Relaxed surfaces of Co9Ni2Si26 (P-3m1)

Miller indices refer to the conventional cell with roughly a = 3.8 Å, c = 39.8 Å. A slab's termination, or an adsorbate's site, needn't be the most stable one. Unless it was free, the lattice is the bulk crystal's, which may come from another functional.

A (0001) slab (9 Co, 2 Ni and 26 Si atoms), relaxed in r2SCAN:
37
Lattice="3.7669 0 0 -1.8835 3.2623 0 0 0 51.4163" pbc="T T F"
Si 0 0 7.049
Si 0 2.175 8.039
Si 0 0 9.62
Co 0 2.175 10.352
Si 1.883 1.087 11.085
Si 0 2.175 12.635
Ni 1.883 1.087 13.431
Si 0 0 14.234
Si 1.883 1.087 15.796
Co 0 0 16.493
Si 0 2.175 17.294
Si 0 0 18.812
Co 0 2.175 19.58
Si 1.883 1.087 20.347
Si 0 2.175 21.885
Co 1.883 1.087 22.648
Si 0 0 23.405
Si 1.883 1.087 24.949
Co 0 0 25.708
Si 0 2.175 26.467
Si 0 0 28.011
Co 0 2.175 28.768
Si 1.883 1.087 29.531
Si 0 2.175 31.069
Co 1.883 1.087 31.836
Si 0 0 32.604
Si 1.883 1.087 34.122
Co 0 0 34.924
Si 0 2.175 35.621
Si 0 0 37.182
Ni 0 2.175 37.986
Si 1.883 1.087 38.781
Si 0 2.175 40.331
Co 1.883 1.087 41.064
Si 0 0 41.797
Si 1.883 1.087 43.377
Si 0 0 44.367

A (0001) slab with H added as an adsorbate (27 Co, 1 H, 6 Ni and 78 Si atoms), relaxed in r2SCAN with the first 99 atoms held:
112
Lattice="0 6.5245 0 -5.6504 3.2623 0 0 0 51.4163" pbc="T T F"
Si 0 0 5.799
Si -1.883 3.262 5.799
Si -3.767 6.525 5.799
Si -3.767 2.175 6.789
Si 0 2.175 6.789
Si -1.883 5.437 6.789
Si 0 0 8.37
Si -1.883 3.262 8.37
Si -3.767 6.525 8.37
Co -3.767 2.175 9.102
Co 0 2.175 9.102
Co -1.883 5.437 9.102
Si -1.883 1.087 9.835
Si -3.767 4.35 9.835
Si 0 4.35 9.835
Si -3.767 2.175 11.385
Si 0 2.175 11.385
Si -1.883 5.437 11.385
Ni -1.883 1.087 12.181
Ni -3.767 4.35 12.181
Ni 0 4.35 12.181
Si 0 0 12.984
Si -1.883 3.262 12.984
Si -3.767 6.525 12.984
Si -1.883 1.087 14.546
Si -3.767 4.35 14.546
Si 0 4.35 14.546
Co 0 0 15.243
Co -1.883 3.262 15.243
Co -3.767 6.525 15.243
Si -3.767 2.175 16.044
Si 0 2.175 16.044
Si -1.883 5.437 16.044
Si 0 0 17.562
Si -1.883 3.262 17.562
Si -3.767 6.525 17.562
Co -3.767 2.175 18.33
Co 0 2.175 18.33
Co -1.883 5.437 18.33
Si -1.883 1.087 19.097
Si -3.767 4.35 19.097
Si 0 4.35 19.097
Si -3.767 2.175 20.635
Si 0 2.175 20.635
Si -1.883 5.437 20.635
Co -1.883 1.087 21.398
Co -3.767 4.35 21.398
Co 0 4.35 21.398
Si 0 0 22.155
Si -1.883 3.262 22.155
Si -3.767 6.525 22.155
Si -1.883 1.087 23.699
Si -3.767 4.35 23.699
Si 0 4.35 23.699
Co 0 0 24.458
Co -1.883 3.262 24.458
Co -3.767 6.525 24.458
Si -3.767 2.175 25.217
Si 0 2.175 25.217
Si -1.883 5.437 25.217
Si 0 0 26.761
Si -1.883 3.262 26.761
Si -3.767 6.525 26.761
Co -3.767 2.175 27.518
Co 0 2.175 27.518
Co -1.883 5.437 27.518
Si -1.883 1.087 28.281
Si -3.767 4.35 28.281
Si 0 4.35 28.281
Si -3.767 2.175 29.819
Si 0 2.175 29.819
Si -1.883 5.437 29.819
Co -1.883 1.087 30.586
Co -3.767 4.35 30.586
Co 0 4.35 30.586
Si 0 0 31.354
Si -1.883 3.262 31.354
Si -3.767 6.525 31.354
Si -1.883 1.087 32.872
Si -3.767 4.35 32.872
Si 0 4.35 32.872
Co 0 0 33.674
Co -1.883 3.262 33.674
Co -3.767 6.525 33.674
Si -3.767 2.175 34.371
Si 0 2.175 34.371
Si -1.883 5.437 34.371
Si 0 0 35.932
Si -1.883 3.262 35.932
Si -3.767 6.525 35.932
Ni -3.767 2.175 36.736
Ni 0 2.175 36.736
Ni -1.883 5.437 36.736
Si -1.883 1.087 37.531
Si -3.767 4.35 37.531
Si 0 4.35 37.531
Si -3.767 2.175 39.081
Si 0 2.175 39.081
Si -1.883 5.437 39.081
Co -1.881 1.086 39.853
Co -3.769 4.348 39.853
Co 0 4.352 39.853
Si 0 0 40.366
Si -1.883 3.262 40.581
Si -3.767 6.525 40.581
Si -1.887 1.089 42.164
Si 0 4.346 42.164
Si -3.764 4.352 42.164
Si 0 0 43.106
Si -1.883 3.262 43.162
Si -3.767 6.525 43.162
H 0 0 44.6

A (0001) slab with S added as an adsorbate (27 Co, 6 Ni, 1 S and 78 Si atoms), relaxed in r2SCAN with the first 99 atoms held:
112
Lattice="0 6.5245 0 -5.6504 3.2623 0 0 0 51.4163" pbc="T T F"
Si 0 0 5.799
Si -1.883 3.262 5.799
Si -3.767 6.525 5.799
Si -3.767 2.175 6.789
Si 0 2.175 6.789
Si -1.883 5.437 6.789
Si 0 0 8.37
Si -1.883 3.262 8.37
Si -3.767 6.525 8.37
Co -3.767 2.175 9.102
Co 0 2.175 9.102
Co -1.883 5.437 9.102
Si -1.883 1.087 9.835
Si -3.767 4.35 9.835
Si 0 4.35 9.835
Si -3.767 2.175 11.385
Si 0 2.175 11.385
Si -1.883 5.437 11.385
Ni -1.883 1.087 12.181
Ni -3.767 4.35 12.181
Ni 0 4.35 12.181
Si 0 0 12.984
Si -1.883 3.262 12.984
Si -3.767 6.525 12.984
Si -1.883 1.087 14.546
Si -3.767 4.35 14.546
Si 0 4.35 14.546
Co 0 0 15.243
Co -1.883 3.262 15.243
Co -3.767 6.525 15.243
Si -3.767 2.175 16.044
Si 0 2.175 16.044
Si -1.883 5.437 16.044
Si 0 0 17.562
Si -1.883 3.262 17.562
Si -3.767 6.525 17.562
Co -3.767 2.175 18.33
Co 0 2.175 18.33
Co -1.883 5.437 18.33
Si -1.883 1.087 19.097
Si -3.767 4.35 19.097
Si 0 4.35 19.097
Si -3.767 2.175 20.635
Si 0 2.175 20.635
Si -1.883 5.437 20.635
Co -1.883 1.087 21.398
Co -3.767 4.35 21.398
Co 0 4.35 21.398
Si 0 0 22.155
Si -1.883 3.262 22.155
Si -3.767 6.525 22.155
Si -1.883 1.087 23.699
Si -3.767 4.35 23.699
Si 0 4.35 23.699
Co 0 0 24.458
Co -1.883 3.262 24.458
Co -3.767 6.525 24.458
Si -3.767 2.175 25.217
Si 0 2.175 25.217
Si -1.883 5.437 25.217
Si 0 0 26.761
Si -1.883 3.262 26.761
Si -3.767 6.525 26.761
Co -3.767 2.175 27.518
Co 0 2.175 27.518
Co -1.883 5.437 27.518
Si -1.883 1.087 28.281
Si -3.767 4.35 28.281
Si 0 4.35 28.281
Si -3.767 2.175 29.819
Si 0 2.175 29.819
Si -1.883 5.437 29.819
Co -1.883 1.087 30.586
Co -3.767 4.35 30.586
Co 0 4.35 30.586
Si 0 0 31.354
Si -1.883 3.262 31.354
Si -3.767 6.525 31.354
Si -1.883 1.087 32.872
Si -3.767 4.35 32.872
Si 0 4.35 32.872
Co 0 0 33.674
Co -1.883 3.262 33.674
Co -3.767 6.525 33.674
Si -3.767 2.175 34.371
Si 0 2.175 34.371
Si -1.883 5.437 34.371
Si 0 0 35.932
Si -1.883 3.262 35.932
Si -3.767 6.525 35.932
Ni -3.767 2.175 36.736
Ni 0 2.175 36.736
Ni -1.883 5.437 36.736
Si -1.883 1.087 37.531
Si -3.767 4.35 37.531
Si 0 4.35 37.531
Si -3.767 2.175 39.081
Si 0 2.175 39.081
Si -1.883 5.437 39.081
Co -1.874 1.082 39.836
Co -3.776 4.345 39.834
Co 0 4.361 39.836
Si -5.649 3.263 40.435
Si -1.884 3.262 40.592
Si -3.767 6.524 40.592
Si -3.778 4.343 42.155
Si -0.004 4.355 42.158
Si -1.881 7.606 42.158
Si -1.889 3.26 43.145
Si -3.772 6.521 43.145
Si -0.006 6.521 43.254
S -5.642 3.267 45.242

A (0001) slab with S added as an adsorbate (27 Co, 6 Ni, 1 S and 78 Si atoms), relaxed in r2SCAN with the first 99 atoms held:
112
Lattice="0 6.5245 0 -5.6504 3.2623 0 0 0 51.4163" pbc="T T F"
Si 0 0 5.799
Si -1.883 3.262 5.799
Si -3.767 6.525 5.799
Si -3.767 2.175 6.789
Si 0 2.175 6.789
Si -1.883 5.437 6.789
Si 0 0 8.37
Si -1.883 3.262 8.37
Si -3.767 6.525 8.37
Co -3.767 2.175 9.102
Co 0 2.175 9.102
Co -1.883 5.437 9.102
Si -1.883 1.087 9.835
Si -3.767 4.35 9.835
Si 0 4.35 9.835
Si -3.767 2.175 11.385
Si 0 2.175 11.385
Si -1.883 5.437 11.385
Ni -1.883 1.087 12.181
Ni -3.767 4.35 12.181
Ni 0 4.35 12.181
Si 0 0 12.984
Si -1.883 3.262 12.984
Si -3.767 6.525 12.984
Si -1.883 1.087 14.546
Si -3.767 4.35 14.546
Si 0 4.35 14.546
Co 0 0 15.243
Co -1.883 3.262 15.243
Co -3.767 6.525 15.243
Si -3.767 2.175 16.044
Si 0 2.175 16.044
Si -1.883 5.437 16.044
Si 0 0 17.562
Si -1.883 3.262 17.562
Si -3.767 6.525 17.562
Co -3.767 2.175 18.33
Co 0 2.175 18.33
Co -1.883 5.437 18.33
Si -1.883 1.087 19.097
Si -3.767 4.35 19.097
Si 0 4.35 19.097
Si -3.767 2.175 20.635
Si 0 2.175 20.635
Si -1.883 5.437 20.635
Co -1.883 1.087 21.398
Co -3.767 4.35 21.398
Co 0 4.35 21.398
Si 0 0 22.155
Si -1.883 3.262 22.155
Si -3.767 6.525 22.155
Si -1.883 1.087 23.699
Si -3.767 4.35 23.699
Si 0 4.35 23.699
Co 0 0 24.458
Co -1.883 3.262 24.458
Co -3.767 6.525 24.458
Si -3.767 2.175 25.217
Si 0 2.175 25.217
Si -1.883 5.437 25.217
Si 0 0 26.761
Si -1.883 3.262 26.761
Si -3.767 6.525 26.761
Co -3.767 2.175 27.518
Co 0 2.175 27.518
Co -1.883 5.437 27.518
Si -1.883 1.087 28.281
Si -3.767 4.35 28.281
Si 0 4.35 28.281
Si -3.767 2.175 29.819
Si 0 2.175 29.819
Si -1.883 5.437 29.819
Co -1.883 1.087 30.586
Co -3.767 4.35 30.586
Co 0 4.35 30.586
Si 0 0 31.354
Si -1.883 3.262 31.354
Si -3.767 6.525 31.354
Si -1.883 1.087 32.872
Si -3.767 4.35 32.872
Si 0 4.35 32.872
Co 0 0 33.674
Co -1.883 3.262 33.674
Co -3.767 6.525 33.674
Si -3.767 2.175 34.371
Si 0 2.175 34.371
Si -1.883 5.437 34.371
Si 0 0 35.932
Si -1.883 3.262 35.932
Si -3.767 6.525 35.932
Ni -3.767 2.175 36.736
Ni 0 2.175 36.736
Ni -1.883 5.437 36.736
Si -1.883 1.087 37.531
Si -3.767 4.35 37.531
Si 0 4.35 37.531
Si -3.767 2.175 39.081
Si 0 2.175 39.081
Si -1.883 5.437 39.081
Co -1.884 1.088 39.75
Co -0.011 4.328 39.922
Co -3.753 4.37 39.922
Si -1.898 3.244 40.446
Si -3.758 6.547 40.446
Si -5.644 3.259 40.566
Si -1.916 1.106 41.945
Si -0.13 4.346 42.318
Si -3.829 4.464 42.318
Si -0.131 0.076 43.081
Si -2.133 3.082 43.219
Si -3.736 6.831 43.219
S -3.032 1.751 44.806

A (0001) slab (27 Co, 6 Ni and 78 Si atoms), relaxed in r2SCAN with the first 99 atoms held:
111
Lattice="0 6.5245 0 -5.6504 3.2623 0 0 0 51.4163" pbc="T T F"
Si 0 0 5.799
Si -1.883 3.262 5.799
Si -3.767 6.525 5.799
Si -3.767 2.175 6.789
Si 0 2.175 6.789
Si -1.883 5.437 6.789
Si 0 0 8.37
Si -1.883 3.262 8.37
Si -3.767 6.525 8.37
Co -3.767 2.175 9.102
Co 0 2.175 9.102
Co -1.883 5.437 9.102
Si -1.883 1.087 9.835
Si -3.767 4.35 9.835
Si 0 4.35 9.835
Si -3.767 2.175 11.385
Si 0 2.175 11.385
Si -1.883 5.437 11.385
Ni -1.883 1.087 12.181
Ni -3.767 4.35 12.181
Ni 0 4.35 12.181
Si 0 0 12.984
Si -1.883 3.262 12.984
Si -3.767 6.525 12.984
Si -1.883 1.087 14.546
Si -3.767 4.35 14.546
Si 0 4.35 14.546
Co 0 0 15.243
Co -1.883 3.262 15.243
Co -3.767 6.525 15.243
Si -3.767 2.175 16.044
Si 0 2.175 16.044
Si -1.883 5.437 16.044
Si 0 0 17.562
Si -1.883 3.262 17.562
Si -3.767 6.525 17.562
Co -3.767 2.175 18.33
Co 0 2.175 18.33
Co -1.883 5.437 18.33
Si -1.883 1.087 19.097
Si -3.767 4.35 19.097
Si 0 4.35 19.097
Si -3.767 2.175 20.635
Si 0 2.175 20.635
Si -1.883 5.437 20.635
Co -1.883 1.087 21.398
Co -3.767 4.35 21.398
Co 0 4.35 21.398
Si 0 0 22.155
Si -1.883 3.262 22.155
Si -3.767 6.525 22.155
Si -1.883 1.087 23.699
Si -3.767 4.35 23.699
Si 0 4.35 23.699
Co 0 0 24.458
Co -1.883 3.262 24.458
Co -3.767 6.525 24.458
Si -3.767 2.175 25.217
Si 0 2.175 25.217
Si -1.883 5.437 25.217
Si 0 0 26.761
Si -1.883 3.262 26.761
Si -3.767 6.525 26.761
Co -3.767 2.175 27.518
Co 0 2.175 27.518
Co -1.883 5.437 27.518
Si -1.883 1.087 28.281
Si -3.767 4.35 28.281
Si 0 4.35 28.281
Si -3.767 2.175 29.819
Si 0 2.175 29.819
Si -1.883 5.437 29.819
Co -1.883 1.087 30.586
Co -3.767 4.35 30.586
Co 0 4.35 30.586
Si 0 0 31.354
Si -1.883 3.262 31.354
Si -3.767 6.525 31.354
Si -1.883 1.087 32.872
Si -3.767 4.35 32.872
Si 0 4.35 32.872
Co 0 0 33.674
Co -1.883 3.262 33.674
Co -3.767 6.525 33.674
Si -3.767 2.175 34.371
Si 0 2.175 34.371
Si -1.883 5.437 34.371
Si 0 0 35.932
Si -1.883 3.262 35.932
Si -3.767 6.525 35.932
Ni -3.767 2.175 36.736
Ni 0 2.175 36.736
Ni -1.883 5.437 36.736
Si -1.883 1.087 37.531
Si -3.767 4.35 37.531
Si 0 4.35 37.531
Si -3.767 2.175 39.081
Si 0 2.175 39.081
Si -1.883 5.437 39.081
Co -1.883 1.088 39.821
Co -3.767 4.35 39.821
Co 0 4.35 39.821
Si 0 0 40.559
Si -1.883 3.263 40.559
Si -3.767 6.524 40.559
Si -3.767 4.35 42.133
Si -0.001 4.35 42.132
Si -1.884 7.611 42.132
Si -5.65 3.263 43.13
Si -1.884 3.261 43.13
Si -3.768 6.525 43.13

A (0001) slab (27 Co, 6 Ni and 78 Si atoms), relaxed in HSE06+D4 with the first 99 atoms held:
111
Lattice="0 6.5245 0 -5.6504 3.2623 0 0 0 51.4163" pbc="T T F"
Si 0 0 5.799
Si -1.883 3.262 5.799
Si -3.767 6.525 5.799
Si -3.767 2.175 6.789
Si 0 2.175 6.789
Si -1.883 5.437 6.789
Si 0 0 8.37
Si -1.883 3.262 8.37
Si -3.767 6.525 8.37
Co -3.767 2.175 9.102
Co 0 2.175 9.102
Co -1.883 5.437 9.102
Si -1.883 1.087 9.835
Si -3.767 4.35 9.835
Si 0 4.35 9.835
Si -3.767 2.175 11.385
Si 0 2.175 11.385
Si -1.883 5.437 11.385
Ni -1.883 1.087 12.181
Ni -3.767 4.35 12.181
Ni 0 4.35 12.181
Si 0 0 12.984
Si -1.883 3.262 12.984
Si -3.767 6.525 12.984
Si -1.883 1.087 14.546
Si -3.767 4.35 14.546
Si 0 4.35 14.546
Co 0 0 15.243
Co -1.883 3.262 15.243
Co -3.767 6.525 15.243
Si -3.767 2.175 16.044
Si 0 2.175 16.044
Si -1.883 5.437 16.044
Si 0 0 17.562
Si -1.883 3.262 17.562
Si -3.767 6.525 17.562
Co -3.767 2.175 18.33
Co 0 2.175 18.33
Co -1.883 5.437 18.33
Si -1.883 1.087 19.097
Si -3.767 4.35 19.097
Si 0 4.35 19.097
Si -3.767 2.175 20.635
Si 0 2.175 20.635
Si -1.883 5.437 20.635
Co -1.883 1.087 21.398
Co -3.767 4.35 21.398
Co 0 4.35 21.398
Si 0 0 22.155
Si -1.883 3.262 22.155
Si -3.767 6.525 22.155
Si -1.883 1.087 23.699
Si -3.767 4.35 23.699
Si 0 4.35 23.699
Co 0 0 24.458
Co -1.883 3.262 24.458
Co -3.767 6.525 24.458
Si -3.767 2.175 25.217
Si 0 2.175 25.217
Si -1.883 5.437 25.217
Si 0 0 26.761
Si -1.883 3.262 26.761
Si -3.767 6.525 26.761
Co -3.767 2.175 27.518
Co 0 2.175 27.518
Co -1.883 5.437 27.518
Si -1.883 1.087 28.281
Si -3.767 4.35 28.281
Si 0 4.35 28.281
Si -3.767 2.175 29.819
Si 0 2.175 29.819
Si -1.883 5.437 29.819
Co -1.883 1.087 30.586
Co -3.767 4.35 30.586
Co 0 4.35 30.586
Si 0 0 31.354
Si -1.883 3.262 31.354
Si -3.767 6.525 31.354
Si -1.883 1.087 32.872
Si -3.767 4.35 32.872
Si 0 4.35 32.872
Co 0 0 33.674
Co -1.883 3.262 33.674
Co -3.767 6.525 33.674
Si -3.767 2.175 34.371
Si 0 2.175 34.371
Si -1.883 5.437 34.371
Si 0 0 35.932
Si -1.883 3.262 35.932
Si -3.767 6.525 35.932
Ni -3.767 2.175 36.736
Ni 0 2.175 36.736
Ni -1.883 5.437 36.736
Si -1.883 1.087 37.531
Si -3.767 4.35 37.531
Si 0 4.35 37.531
Si -3.767 2.175 39.081
Si 0 2.175 39.081
Si -1.883 5.437 39.081
Co -1.883 1.087 39.782
Co -3.767 4.35 39.782
Co 0 4.35 39.782
Si 0 0 40.489
Si -1.883 3.262 40.489
Si -3.767 6.525 40.489
Si -1.883 1.087 42.072
Si -3.767 4.35 42.072
Si 0 4.35 42.072
Si 0 0 43.048
Si -1.883 3.262 43.048
Si -3.767 6.525 43.048

A (0001) slab with H added as an adsorbate (27 Co, 1 H, 6 Ni and 78 Si atoms), relaxed in HSE06+D4 with the first 99 atoms held:
112
Lattice="0 6.5245 0 -5.6504 3.2623 0 0 0 51.4163" pbc="T T F"
Si 0 0 5.799
Si -1.883 3.262 5.799
Si -3.767 6.525 5.799
Si -3.767 2.175 6.789
Si 0 2.175 6.789
Si -1.883 5.437 6.789
Si 0 0 8.37
Si -1.883 3.262 8.37
Si -3.767 6.525 8.37
Co -3.767 2.175 9.102
Co 0 2.175 9.102
Co -1.883 5.437 9.102
Si -1.883 1.087 9.835
Si -3.767 4.35 9.835
Si 0 4.35 9.835
Si -3.767 2.175 11.385
Si 0 2.175 11.385
Si -1.883 5.437 11.385
Ni -1.883 1.087 12.181
Ni -3.767 4.35 12.181
Ni 0 4.35 12.181
Si 0 0 12.984
Si -1.883 3.262 12.984
Si -3.767 6.525 12.984
Si -1.883 1.087 14.546
Si -3.767 4.35 14.546
Si 0 4.35 14.546
Co 0 0 15.243
Co -1.883 3.262 15.243
Co -3.767 6.525 15.243
Si -3.767 2.175 16.044
Si 0 2.175 16.044
Si -1.883 5.437 16.044
Si 0 0 17.562
Si -1.883 3.262 17.562
Si -3.767 6.525 17.562
Co -3.767 2.175 18.33
Co 0 2.175 18.33
Co -1.883 5.437 18.33
Si -1.883 1.087 19.097
Si -3.767 4.35 19.097
Si 0 4.35 19.097
Si -3.767 2.175 20.635
Si 0 2.175 20.635
Si -1.883 5.437 20.635
Co -1.883 1.087 21.398
Co -3.767 4.35 21.398
Co 0 4.35 21.398
Si 0 0 22.155
Si -1.883 3.262 22.155
Si -3.767 6.525 22.155
Si -1.883 1.087 23.699
Si -3.767 4.35 23.699
Si 0 4.35 23.699
Co 0 0 24.458
Co -1.883 3.262 24.458
Co -3.767 6.525 24.458
Si -3.767 2.175 25.217
Si 0 2.175 25.217
Si -1.883 5.437 25.217
Si 0 0 26.761
Si -1.883 3.262 26.761
Si -3.767 6.525 26.761
Co -3.767 2.175 27.518
Co 0 2.175 27.518
Co -1.883 5.437 27.518
Si -1.883 1.087 28.281
Si -3.767 4.35 28.281
Si 0 4.35 28.281
Si -3.767 2.175 29.819
Si 0 2.175 29.819
Si -1.883 5.437 29.819
Co -1.883 1.087 30.586
Co -3.767 4.35 30.586
Co 0 4.35 30.586
Si 0 0 31.354
Si -1.883 3.262 31.354
Si -3.767 6.525 31.354
Si -1.883 1.087 32.872
Si -3.767 4.35 32.872
Si 0 4.35 32.872
Co 0 0 33.674
Co -1.883 3.262 33.674
Co -3.767 6.525 33.674
Si -3.767 2.175 34.371
Si 0 2.175 34.371
Si -1.883 5.437 34.371
Si 0 0 35.932
Si -1.883 3.262 35.932
Si -3.767 6.525 35.932
Ni -3.767 2.175 36.736
Ni 0 2.175 36.736
Ni -1.883 5.437 36.736
Si -1.883 1.087 37.531
Si -3.767 4.35 37.531
Si 0 4.35 37.531
Si -3.767 2.175 39.081
Si 0 2.175 39.081
Si -1.883 5.437 39.081
Co -1.876 1.083 39.814
Co -3.775 4.345 39.814
Co 0 4.358 39.814
Si 0 0 40.308
Si -1.883 3.262 40.515
Si -3.767 6.525 40.515
Si -1.883 1.087 42.104
Si -3.768 4.349 42.104
Si 0 4.351 42.104
Si 0 0 43.046
Si -1.883 3.262 43.093
Si -3.767 6.525 43.093
H 0 0 44.537

A (0001) slab with S added as an adsorbate (27 Co, 6 Ni, 1 S and 78 Si atoms), relaxed in HSE06+D4 with the first 99 atoms held:
112
Lattice="0 6.5245 0 -5.6504 3.2623 0 0 0 51.4163" pbc="T T F"
Si 0 0 5.799
Si -1.883 3.262 5.799
Si -3.767 6.525 5.799
Si -3.767 2.175 6.789
Si 0 2.175 6.789
Si -1.883 5.437 6.789
Si 0 0 8.37
Si -1.883 3.262 8.37
Si -3.767 6.525 8.37
Co -3.767 2.175 9.102
Co 0 2.175 9.102
Co -1.883 5.437 9.102
Si -1.883 1.087 9.835
Si -3.767 4.35 9.835
Si 0 4.35 9.835
Si -3.767 2.175 11.385
Si 0 2.175 11.385
Si -1.883 5.437 11.385
Ni -1.883 1.087 12.181
Ni -3.767 4.35 12.181
Ni 0 4.35 12.181
Si 0 0 12.984
Si -1.883 3.262 12.984
Si -3.767 6.525 12.984
Si -1.883 1.087 14.546
Si -3.767 4.35 14.546
Si 0 4.35 14.546
Co 0 0 15.243
Co -1.883 3.262 15.243
Co -3.767 6.525 15.243
Si -3.767 2.175 16.044
Si 0 2.175 16.044
Si -1.883 5.437 16.044
Si 0 0 17.562
Si -1.883 3.262 17.562
Si -3.767 6.525 17.562
Co -3.767 2.175 18.33
Co 0 2.175 18.33
Co -1.883 5.437 18.33
Si -1.883 1.087 19.097
Si -3.767 4.35 19.097
Si 0 4.35 19.097
Si -3.767 2.175 20.635
Si 0 2.175 20.635
Si -1.883 5.437 20.635
Co -1.883 1.087 21.398
Co -3.767 4.35 21.398
Co 0 4.35 21.398
Si 0 0 22.155
Si -1.883 3.262 22.155
Si -3.767 6.525 22.155
Si -1.883 1.087 23.699
Si -3.767 4.35 23.699
Si 0 4.35 23.699
Co 0 0 24.458
Co -1.883 3.262 24.458
Co -3.767 6.525 24.458
Si -3.767 2.175 25.217
Si 0 2.175 25.217
Si -1.883 5.437 25.217
Si 0 0 26.761
Si -1.883 3.262 26.761
Si -3.767 6.525 26.761
Co -3.767 2.175 27.518
Co 0 2.175 27.518
Co -1.883 5.437 27.518
Si -1.883 1.087 28.281
Si -3.767 4.35 28.281
Si 0 4.35 28.281
Si -3.767 2.175 29.819
Si 0 2.175 29.819
Si -1.883 5.437 29.819
Co -1.883 1.087 30.586
Co -3.767 4.35 30.586
Co 0 4.35 30.586
Si 0 0 31.354
Si -1.883 3.262 31.354
Si -3.767 6.525 31.354
Si -1.883 1.087 32.872
Si -3.767 4.35 32.872
Si 0 4.35 32.872
Co 0 0 33.674
Co -1.883 3.262 33.674
Co -3.767 6.525 33.674
Si -3.767 2.175 34.371
Si 0 2.175 34.371
Si -1.883 5.437 34.371
Si 0 0 35.932
Si -1.883 3.262 35.932
Si -3.767 6.525 35.932
Ni -3.767 2.175 36.736
Ni 0 2.175 36.736
Ni -1.883 5.437 36.736
Si -1.883 1.087 37.531
Si -3.767 4.35 37.531
Si 0 4.35 37.531
Si -3.767 2.175 39.081
Si 0 2.175 39.081
Si -1.883 5.437 39.081
Co -1.868 1.078 39.796
Co -3.78 4.342 39.789
Co 0 4.367 39.796
Si -5.646 3.265 40.373
Si -1.885 3.261 40.523
Si -3.769 6.524 40.523
Si -3.787 4.338 42.082
Si -0.017 4.342 42.097
Si -1.898 7.601 42.097
Si -1.906 3.252 43.077
Si -3.787 6.51 43.077
Si -0.025 6.51 43.161
S -5.596 3.294 45.14

A (0001) slab with S added as an adsorbate (27 Co, 6 Ni, 1 S and 78 Si atoms), relaxed in HSE06+D4 with the first 99 atoms held:
112
Lattice="0 6.5245 0 -5.6504 3.2623 0 0 0 51.4163" pbc="T T F"
Si 0 0 5.799
Si -1.883 3.262 5.799
Si -3.767 6.525 5.799
Si -3.767 2.175 6.789
Si 0 2.175 6.789
Si -1.883 5.437 6.789
Si 0 0 8.37
Si -1.883 3.262 8.37
Si -3.767 6.525 8.37
Co -3.767 2.175 9.102
Co 0 2.175 9.102
Co -1.883 5.437 9.102
Si -1.883 1.087 9.835
Si -3.767 4.35 9.835
Si 0 4.35 9.835
Si -3.767 2.175 11.385
Si 0 2.175 11.385
Si -1.883 5.437 11.385
Ni -1.883 1.087 12.181
Ni -3.767 4.35 12.181
Ni 0 4.35 12.181
Si 0 0 12.984
Si -1.883 3.262 12.984
Si -3.767 6.525 12.984
Si -1.883 1.087 14.546
Si -3.767 4.35 14.546
Si 0 4.35 14.546
Co 0 0 15.243
Co -1.883 3.262 15.243
Co -3.767 6.525 15.243
Si -3.767 2.175 16.044
Si 0 2.175 16.044
Si -1.883 5.437 16.044
Si 0 0 17.562
Si -1.883 3.262 17.562
Si -3.767 6.525 17.562
Co -3.767 2.175 18.33
Co 0 2.175 18.33
Co -1.883 5.437 18.33
Si -1.883 1.087 19.097
Si -3.767 4.35 19.097
Si 0 4.35 19.097
Si -3.767 2.175 20.635
Si 0 2.175 20.635
Si -1.883 5.437 20.635
Co -1.883 1.087 21.398
Co -3.767 4.35 21.398
Co 0 4.35 21.398
Si 0 0 22.155
Si -1.883 3.262 22.155
Si -3.767 6.525 22.155
Si -1.883 1.087 23.699
Si -3.767 4.35 23.699
Si 0 4.35 23.699
Co 0 0 24.458
Co -1.883 3.262 24.458
Co -3.767 6.525 24.458
Si -3.767 2.175 25.217
Si 0 2.175 25.217
Si -1.883 5.437 25.217
Si 0 0 26.761
Si -1.883 3.262 26.761
Si -3.767 6.525 26.761
Co -3.767 2.175 27.518
Co 0 2.175 27.518
Co -1.883 5.437 27.518
Si -1.883 1.087 28.281
Si -3.767 4.35 28.281
Si 0 4.35 28.281
Si -3.767 2.175 29.819
Si 0 2.175 29.819
Si -1.883 5.437 29.819
Co -1.883 1.087 30.586
Co -3.767 4.35 30.586
Co 0 4.35 30.586
Si 0 0 31.354
Si -1.883 3.262 31.354
Si -3.767 6.525 31.354
Si -1.883 1.087 32.872
Si -3.767 4.35 32.872
Si 0 4.35 32.872
Co 0 0 33.674
Co -1.883 3.262 33.674
Co -3.767 6.525 33.674
Si -3.767 2.175 34.371
Si 0 2.175 34.371
Si -1.883 5.437 34.371
Si 0 0 35.932
Si -1.883 3.262 35.932
Si -3.767 6.525 35.932
Ni -3.767 2.175 36.736
Ni 0 2.175 36.736
Ni -1.883 5.437 36.736
Si -1.883 1.087 37.531
Si -3.767 4.35 37.531
Si 0 4.35 37.531
Si -3.767 2.175 39.081
Si 0 2.175 39.081
Si -1.883 5.437 39.081
Co -1.886 1.089 39.709
Co -0.015 4.32 39.901
Co -3.749 4.378 39.901
Si -1.897 3.241 40.369
Si -3.756 6.547 40.369
Si -5.649 3.262 40.494
Si -1.928 1.113 41.873
Si -0.159 4.34 42.278
Si -3.838 4.492 42.278
Si -0.141 0.081 42.983
Si -2.155 3.09 43.139
Si -3.754 6.846 43.139
S -3.03 1.749 44.708
